Relaxed structures from a DFT study of Al on Ti's site in a stack of amorphous Al2O3 between TiN(001) electrodes with 5.2 more O per nm²

They can include metastable forms and reference structures, such as a clean host or a free molecule. Learned potentials proposed many of the starting structures, and made any amorphous part.

A periodic cell (Al69N65O114Ti64), relaxed in r2SCAN:
312
Lattice="10.79 0 0 0 10.79 0 0.1492 -0.0123 27.499" pbc="T T T"
Ti 8.792 4.207 0.036
N 0.939 0.589 0.141
N 9.276 2.224 0.136
N 0.132 4.646 0.113
Ti 2.269 5.075 0.078
N 4.281 5.534 0.07
N 8.445 6.399 0.114
Ti 10.579 6.89 0.094
Ti 8.03 8.526 0.065
N 5.118 1.361 0.162
N 2.634 3.02 0.158
N 6.765 3.872 0.15
N 1.805 7.204 0.226
N 5.895 7.996 0.184
N 10.086 8.887 0.179
N 3.462 9.653 0.203
N 7.583 10.509 0.153
N 8.835 4.287 2.149
N 9.668 0.153 2.196
Ti 0.944 0.593 2.231
N 3.035 0.963 2.227
Ti 5.11 1.391 2.226
N 7.178 1.8 2.215
Ti 9.252 2.189 2.219
N 0.547 2.625 2.199
Ti 2.654 3.027 2.236
N 4.691 3.451 2.24
Ti 6.727 3.85 2.23
Ti 0.142 4.651 2.206
N 2.21 5.108 2.196
Ti 4.292 5.527 2.25
N 6.345 5.95 2.171
Ti 8.402 6.374 2.204
N 10.507 6.786 2.192
N 3.859 7.606 2.245
Ti 5.879 8.024 2.226
N 8.002 8.454 2.19
N 1.376 9.287 2.219
Ti 3.447 9.678 2.227
N 5.516 10.101 2.227
Ti 7.589 10.539 2.234
Ti 1.836 7.206 2.25
Ti 10.097 8.912 2.255
Ti 9.671 0.146 4.321
N 5.107 1.384 4.345
N 9.255 2.22 4.336
N 2.612 3.038 4.348
N 6.76 3.88 4.343
Ti 8.843 4.306 4.33
N 0.122 4.707 4.325
Ti 2.185 5.114 4.323
N 8.42 6.373 4.319
Ti 10.497 6.788 4.295
N 5.925 8.031 4.332
Ti 8.006 8.455 4.33
Ti 1.36 9.276 4.322
N 0.951 0.556 4.354
Ti 3.03 0.956 4.373
Ti 7.183 1.796 4.377
Ti 0.548 2.624 4.37
Ti 4.681 3.452 4.388
N 4.267 5.533 4.356
Ti 6.347 5.951 4.352
N 1.776 7.196 4.36
Ti 3.839 7.62 4.384
N 10.08 8.862 4.355
N 3.439 9.686 4.359
Ti 5.519 10.108 4.373
N 7.596 10.523 4.361
N 9.676 0.139 6.42
Ti 5.12 1.371 6.448
Ti 6.763 3.89 6.448
Ti 0.113 4.742 6.422
Ti 8.453 6.42 6.412
N 10.48 6.786 6.431
Ti 5.914 8.055 6.419
N 1.351 9.27 6.421
Ti 0.907 0.497 6.511
N 3.023 0.96 6.519
N 7.196 1.807 6.514
Ti 9.279 2.18 6.469
N 0.532 2.634 6.503
Ti 2.605 3.026 6.465
N 4.683 3.462 6.521
N 8.832 4.324 6.474
N 2.178 5.107 6.48
Ti 4.228 5.543 6.476
N 6.339 5.967 6.484
Ti 1.712 7.222 6.542
N 3.824 7.622 6.503
N 8.004 8.458 6.497
Ti 10.121 8.894 6.518
Ti 3.365 9.684 6.484
N 5.526 10.108 6.483
Ti 7.671 10.522 6.514
N 1.039 0.661 8.548
N 5.082 1.403 8.511
N 9.249 2.367 8.456
N 2.627 3.01 8.523
N 4.253 5.571 8.529
N 8.411 6.416 8.512
N 1.76 7.05 8.477
N 5.909 8.053 8.507
N 10.01 8.734 8.509
N 3.551 9.721 8.51
Ti 7.311 1.811 8.632
Ti 0.455 2.6 8.634
Ti 4.623 3.373 8.64
N 6.774 3.862 8.62
Ti 8.861 4.364 8.623
N 0.094 4.743 8.591
Ti 6.355 6.073 8.607
Ti 3.756 7.713 8.622
N 7.528 10.513 8.576
Ti 3.058 0.891 8.674
Ti 2.106 5.12 8.737
Ti 7.979 8.427 8.692
Ti 5.506 10.097 8.681
Ti 10.441 6.826 9.045
Ti 0.154 10.038 9.569
O 7.316 1.645 10.538
O 4.787 3.762 10.523
O 2.462 5.181 10.54
O 6.194 5.828 10.478
O 3.758 7.437 10.493
O 1.343 9.157 10.536
O 0.528 2.636 10.588
O 8.599 4.179 10.598
O 7.988 8.722 10.619
O 5.708 10.287 10.59
Al 7.657 10.541 10.616
O 9.653 0.036 10.657
Al 6.734 4.101 10.655
Al 4.317 5.701 10.686
O 3.169 0.939 10.762
O 10.06 6.982 10.768
Al 1.887 1.924 11.549
Al 9.997 3.501 11.476
Al 2.428 8.151 11.481
Al 4.354 10.701 11.635
Al 9.077 8.028 11.849
O 2.759 3.271 12.288
O 6.396 3.378 12.283
Al 1.935 5.032 12.266
O 3.514 9.302 12.341
O 7.788 0.038 12.428
Al 9.997 0.2 12.442
Al 7.458 1.945 12.352
O 0.186 4.559 12.444
O 9.256 2.214 12.482
Al 4.564 3.656 12.475
O 4.335 5.436 12.483
O 1.861 6.86 12.524
O 0.959 0.841 12.604
O 10.176 9.195 12.659
O 5.085 0.597 13.192
O 8.479 7.723 13.545
O 5.991 8.927 13.696
Al 6.721 10.629 13.842
Al 4.242 8.759 13.86
O 7.311 1.717 14.155
O 1.921 4.957 14.195
Al 10.293 8.348 14.241
O 9.937 0.538 14.274
O 4.383 3.817 14.334
O 8.969 4.159 14.303
Al 10.773 4.609 14.302
Al 1.009 1.163 14.392
Al 9.293 2.36 14.405
Al 4.703 5.611 14.404
O 10.661 6.547 14.444
Al 1.873 6.875 14.393
O 3.757 7.176 14.398
O 2.734 1.766 14.475
O 6.491 5.984 14.47
Al 7 7.696 14.493
O 1.347 8.646 14.488
O 0.32 2.789 14.556
Al 4.171 0.859 14.758
Al 2.696 3.485 14.871
O 3.721 9.965 15.046
Al 7.805 5.014 15.282
O 7.409 10.256 15.488
O 9.799 9.065 15.831
Al 2.154 9.482 15.795
Al 9.136 10.781 15.793
O 1.315 0.233 15.888
Al 6.974 2.085 15.931
O 5.283 1.404 15.975
O 8.798 1.803 16.088
O 6.937 3.839 16.22
O 1.556 6.735 16.18
O 6.353 7.962 16.207
O 10.732 4.643 16.284
O 4.488 5.582 16.336
O 8.702 6.224 16.288
Al 10.556 6.375 16.271
O 2.372 3.585 16.671
Al 7.103 9.4 17.102
Al 5.583 6.662 17.161
O 2.905 8.654 17.206
Al 0.662 3.549 17.403
Al 3.605 4.571 17.509
O 0.106 1.9 17.598
O 8.896 10.651 17.61
Al 1.39 0.676 17.682
O 3.279 0.924 17.791
Al 5.1 1.492 17.827
O 6.924 1.859 17.793
Al 1.828 7.27 17.801
Al 9.878 9.099 17.769
O 10.609 7.339 17.852
O 0.767 9.767 17.95
Al 8.319 6.581 17.997
O 8.194 8.329 18.04
Al 9.003 1.682 18.148
O 4.817 3.395 18.146
Al 6.883 3.772 18.11
O 6.786 5.723 18.058
O 5.748 10.066 18.09
Al 4.225 9.107 18.247
O 8.739 3.522 18.325
O 2.57 5.734 18.426
O 4.834 7.468 18.531
O 0.445 3.929 19.223
O 9.246 6.063 19.461
O 1.51 0.66 19.566
Al 3.245 0.99 19.615
O 1.533 7.674 19.603
O 5.045 1.222 19.691
Al 9.507 4.312 19.656
Al 1.11 9.694 19.747
O 3.69 9.846 19.758
O 6.624 3.774 19.878
Al 10.516 7.311 19.885
O 10.087 9.142 19.865
O 9.264 1.253 19.997
O 4.414 5.287 20.093
O 3.103 2.743 20.206
Al 4.842 3.483 20.17
Al 2.849 6.215 20.178
Al 5.321 6.872 20.233
Al 5.718 10.306 20.178
O 6.228 8.51 20.433
Al 1.553 3.457 20.567
Al 8.923 10.368 20.916
O 7.163 0.15 21.137
O 1.83 5.122 21.149
O 3.78 7.479 21.111
O 8.951 3.829 21.279
O 6.684 6.199 21.312
O 1.709 9.684 21.417
Al 6.997 4.347 21.509
Al 9.714 2.08 21.622
O 10.651 6.866 21.631
Al 3.444 9.167 21.623
Al 7.112 7.871 21.806
O 4.887 10.206 21.847
O 0.619 2.701 21.854
O 5.431 3.41 21.947
O 8.624 8.743 21.941
O 10.026 0.289 22.166
Al 0.919 5.746 22.494
Al 6.064 0.457 22.615
Al 0.769 10.406 22.751
Al 9.837 7.856 22.885
O 7.362 4.615 23.274
O 9.069 2.389 23.383
O 1.73 0.953 23.477
O 4.763 1.4 23.465
O 2.021 6.653 23.505
O 6.459 7.797 23.473
O 0.36 8.846 23.533
O 3.121 9.437 23.483
Al 1.31 2.743 23.623
Al 4.585 3.336 23.555
O 2.808 3.687 23.55
O 10.906 4.583 23.604
Al 9.036 4.224 23.681
O 8.989 6.577 23.723
O 4.769 5.299 23.777
O 7.33 10.658 23.775
Al 6.362 5.985 23.901
Al 3.37 0.371 24.006
Al 2.036 8.27 24.311
Al 3.197 5.65 24.437
Al 8.506 1.079 24.464
Al 6.931 9.094 24.627
O 0.691 2.891 25.425
O 4.866 3.352 25.428
O 3.578 7.297 25.395
O 9.691 0.266 25.481
O 9.188 4.544 25.517
Al 0.307 4.793 25.508
Al 8.741 6.536 25.494
O 7.428 1.857 25.607
O 6.9 6.064 25.592
O 8.196 8.354 25.637
O 5.634 9.742 25.603
O 3.25 0.805 25.677
O 2.098 5.104 25.713
O 1.603 9.157 25.742
O 10.608 6.585 25.758
Ti 4.861 3.414 27.137
Ti 9.823 0.146 27.241
Ti 3.915 7.557 27.151
Ti 7.297 1.766 27.337
Ti 0.721 2.552 27.267
Ti 5.614 10.028 27.347
Ti 3.214 0.958 27.386
Ti 6.449 5.965 27.438
Ti 1.525 9.306 27.449

A periodic cell (Al68N65O114Ti65), relaxed in r2SCAN:
312
Lattice="10.79 0 0 0 10.79 0 0.1492 -0.0123 27.499" pbc="T T T"
Ti 8.792 4.21 0.036
N 0.937 0.588 0.137
N 9.273 2.222 0.129
N 6.764 3.867 0.143
N 0.13 4.644 0.106
Ti 2.267 5.074 0.073
N 4.279 5.534 0.064
N 8.444 6.401 0.107
Ti 10.577 6.89 0.088
Ti 8.031 8.517 0.055
N 5.117 1.362 0.157
N 2.631 3.019 0.153
N 1.805 7.203 0.221
N 5.895 7.996 0.177
N 10.083 8.885 0.173
N 3.461 9.652 0.199
N 7.581 10.508 0.152
N 8.833 4.285 2.143
N 9.665 0.151 2.191
Ti 0.942 0.59 2.225
N 3.034 0.962 2.221
Ti 5.108 1.39 2.22
N 7.176 1.797 2.215
Ti 9.25 2.19 2.209
N 0.544 2.623 2.195
Ti 2.651 3.025 2.229
N 4.688 3.451 2.231
Ti 6.723 3.854 2.219
Ti 0.14 4.653 2.201
N 2.208 5.106 2.191
Ti 4.288 5.525 2.244
N 6.343 5.948 2.162
Ti 8.401 6.369 2.192
N 10.506 6.783 2.186
Ti 1.834 7.206 2.243
N 3.857 7.604 2.24
Ti 5.878 8.022 2.221
N 7.999 8.453 2.19
N 1.374 9.285 2.213
Ti 3.446 9.676 2.223
N 5.514 10.1 2.223
Ti 7.586 10.538 2.216
Ti 10.097 8.906 2.25
Ti 9.667 0.143 4.314
N 0.949 0.553 4.347
N 5.104 1.384 4.337
N 9.253 2.218 4.329
N 2.609 3.037 4.342
N 6.757 3.879 4.334
Ti 8.841 4.305 4.315
N 0.12 4.705 4.319
Ti 2.182 5.113 4.316
Ti 6.345 5.951 4.338
N 8.419 6.37 4.312
Ti 10.496 6.785 4.287
N 5.922 8.029 4.326
Ti 8.005 8.448 4.343
Ti 1.357 9.272 4.316
N 7.596 10.522 4.34
Ti 3.025 0.956 4.365
Ti 7.179 1.801 4.382
Ti 0.547 2.624 4.365
Ti 4.677 3.451 4.378
N 4.264 5.532 4.351
N 1.774 7.194 4.355
Ti 3.835 7.615 4.38
N 10.078 8.86 4.35
N 3.435 9.684 4.351
Ti 5.519 10.108 4.375
N 9.674 0.138 6.413
Ti 5.106 1.386 6.435
Ti 6.766 3.896 6.443
Ti 0.109 4.74 6.417
Ti 8.453 6.414 6.416
N 10.479 6.784 6.423
Ti 5.906 8.033 6.411
N 1.349 9.267 6.417
Ti 0.902 0.498 6.504
N 3.019 0.96 6.511
N 7.191 1.817 6.488
Ti 9.28 2.182 6.463
N 0.529 2.631 6.499
Ti 2.597 3.025 6.46
N 4.679 3.462 6.515
N 8.832 4.32 6.464
N 2.175 5.105 6.476
Ti 4.228 5.535 6.47
N 6.338 5.964 6.477
Ti 1.713 7.215 6.55
N 3.82 7.617 6.499
N 8.004 8.45 6.477
Ti 10.127 8.891 6.505
Ti 3.352 9.679 6.47
N 5.522 10.108 6.48
Ti 7.67 10.53 6.496
N 1.037 0.655 8.543
N 5.079 1.4 8.501
N 9.244 2.362 8.452
N 2.622 3.007 8.519
N 4.252 5.56 8.527
N 8.416 6.399 8.511
N 1.752 7.039 8.474
N 5.9 8.047 8.5
N 10.012 8.73 8.506
N 3.536 9.714 8.507
Ti 7.296 1.835 8.583
Ti 0.449 2.594 8.63
Ti 4.616 3.374 8.635
N 6.772 3.874 8.606
Ti 8.861 4.365 8.626
N 0.092 4.739 8.586
Ti 6.359 6.055 8.618
Ti 3.781 7.714 8.62
Ti 7.976 8.424 8.61
Ti 5.475 10.098 8.589
N 7.553 10.52 8.578
Ti 3.06 0.896 8.672
Ti 2.104 5.118 8.737
Ti 10.437 6.824 9.047
Ti 0.177 10.025 9.558
O 4.791 3.739 10.526
O 2.462 5.176 10.541
O 6.194 5.799 10.478
O 3.765 7.43 10.491
O 1.356 9.147 10.535
Ti 7.636 10.526 10.517
O 7.278 1.743 10.555
O 0.524 2.635 10.589
O 8.604 4.179 10.596
O 7.99 8.647 10.637
O 5.674 10.282 10.577
O 9.691 0.045 10.668
Al 6.735 4.052 10.652
Al 4.319 5.689 10.684
O 3.157 0.94 10.762
O 10.086 6.968 10.778
Al 10 3.505 11.481
Al 2.438 8.141 11.48
Al 1.88 1.928 11.553
Al 4.333 10.707 11.643
Al 9.098 7.992 11.87
O 2.758 3.268 12.294
O 6.392 3.405 12.318
Al 1.944 5.033 12.271
O 3.516 9.298 12.346
Al 7.454 1.971 12.382
O 0.192 4.56 12.449
O 7.812 0.061 12.475
Al 9.995 0.2 12.463
O 9.255 2.225 12.496
Al 4.563 3.657 12.485
O 4.321 5.435 12.484
O 1.863 6.861 12.529
O 0.958 0.844 12.615
O 10.175 9.192 12.666
O 5.084 0.6 13.194
O 8.485 7.715 13.562
O 5.998 8.936 13.708
Al 4.247 8.762 13.868
Al 6.719 10.642 13.87
O 7.304 1.731 14.176
O 1.923 4.962 14.202
O 9.941 0.545 14.289
O 4.38 3.822 14.344
O 8.974 4.165 14.314
Al 10.777 4.615 14.307
Al 10.299 8.354 14.256
Al 1.012 1.167 14.402
Al 9.301 2.369 14.42
Al 4.703 5.612 14.412
Al 1.876 6.879 14.398
O 3.761 7.179 14.402
O 2.736 1.771 14.483
O 6.49 5.987 14.477
O 10.665 6.552 14.451
Al 7.003 7.698 14.504
O 1.35 8.651 14.496
O 0.326 2.795 14.567
Al 4.171 0.864 14.766
Al 2.693 3.489 14.88
O 3.723 9.969 15.05
Al 7.807 5.019 15.29
O 7.411 10.264 15.508
Al 9.139 -0.002 15.809
O 9.801 9.071 15.841
Al 2.157 9.486 15.804
O 1.32 0.237 15.896
Al 6.976 2.092 15.948
O 5.284 1.406 15.983
O 8.801 1.81 16.1
O 6.94 3.846 16.231
O 1.559 6.739 16.186
O 6.356 7.965 16.217
O 10.735 4.647 16.292
O 4.489 5.585 16.343
O 8.704 6.229 16.295
Al 10.558 6.378 16.279
O 2.373 3.587 16.68
Al 7.105 9.4 17.115
Al 5.584 6.663 17.169
O 2.911 8.655 17.209
Al 0.664 3.553 17.411
Al 3.606 4.574 17.516
O 0.11 1.904 17.606
O 8.905 10.657 17.624
Al 1.393 0.68 17.691
O 3.281 0.928 17.798
Al 5.098 1.5 17.836
O 6.923 1.863 17.803
Al 1.831 7.273 17.806
Al 9.883 9.104 17.78
O 10.613 7.342 17.859
Al 8.322 6.586 18.005
O 8.199 8.334 18.049
O 0.775 9.768 17.955
Al 6.886 3.776 18.119
O 6.788 5.728 18.067
O 5.751 10.064 18.103
Al 9.01 1.687 18.159
O 4.817 3.398 18.153
O 8.741 3.525 18.334
Al 4.227 9.107 18.255
O 2.571 5.736 18.432
O 4.834 7.468 18.538
O 0.447 3.933 19.229
O 9.248 6.066 19.467
O 1.51 0.662 19.573
Al 3.246 0.99 19.623
O 1.537 7.677 19.609
O 5.045 1.223 19.697
Al 9.51 4.317 19.665
Al 1.118 9.695 19.753
O 3.684 9.847 19.761
O 6.625 3.775 19.884
Al 10.519 7.314 19.889
O 10.093 9.146 19.868
O 9.269 1.257 20.005
O 4.416 5.287 20.098
O 3.105 2.744 20.212
Al 4.843 3.484 20.175
Al 2.852 6.217 20.183
Al 5.323 6.872 20.238
Al 5.723 10.307 20.179
O 6.231 8.509 20.436
Al 1.555 3.458 20.571
Al 8.926 10.369 20.92
O 7.167 0.152 21.136
O 3.783 7.479 21.116
O 1.832 5.123 21.152
O 8.954 3.835 21.288
O 6.686 6.198 21.316
O 1.711 9.685 21.423
Al 6.998 4.347 21.514
Al 9.717 2.081 21.627
O 10.653 6.868 21.633
Al 3.446 9.167 21.627
Al 7.116 7.87 21.807
O 4.89 10.206 21.847
O 0.621 2.701 21.857
O 5.432 3.408 21.95
O 8.627 8.744 21.942
O 10.026 0.289 22.172
Al 0.919 5.747 22.494
Al 6.066 0.459 22.614
Al 0.77 10.404 22.757
Al 9.838 7.856 22.887
O 7.359 4.613 23.278
O 9.071 2.389 23.383
O 1.732 0.952 23.478
O 4.764 1.4 23.465
O 2.022 6.653 23.502
O 6.458 7.798 23.471
O 0.361 8.844 23.536
O 3.127 9.435 23.486
Al 1.313 2.741 23.623
Al 4.587 3.335 23.556
O 2.809 3.687 23.551
O 10.906 4.584 23.602
Al 9.036 4.225 23.676
O 8.986 6.575 23.718
O 4.769 5.298 23.776
O 7.331 10.657 23.772
Al 6.361 5.985 23.9
Al 3.373 0.369 24.006
Al 2.042 8.267 24.313
Al 3.195 5.646 24.432
Al 8.509 1.076 24.46
Al 6.929 9.095 24.622
O 0.69 2.89 25.421
O 4.864 3.351 25.426
O 3.574 7.298 25.391
O 9.692 0.263 25.479
O 9.188 4.545 25.512
Al 0.304 4.793 25.503
Al 8.739 6.531 25.489
O 7.425 1.853 25.6
O 6.899 6.064 25.589
O 8.195 8.354 25.63
O 5.632 9.743 25.598
O 3.251 0.805 25.676
O 2.095 5.104 25.709
O 1.603 9.159 25.74
O 10.607 6.585 25.752
Ti 4.858 3.413 27.135
Ti 3.914 7.556 27.147
Ti 9.823 0.144 27.239
Ti 7.294 1.769 27.328
Ti 0.718 2.551 27.262
Ti 5.611 10.026 27.342
Ti 3.212 0.958 27.385
Ti 6.444 5.964 27.437
Ti 1.524 9.306 27.446
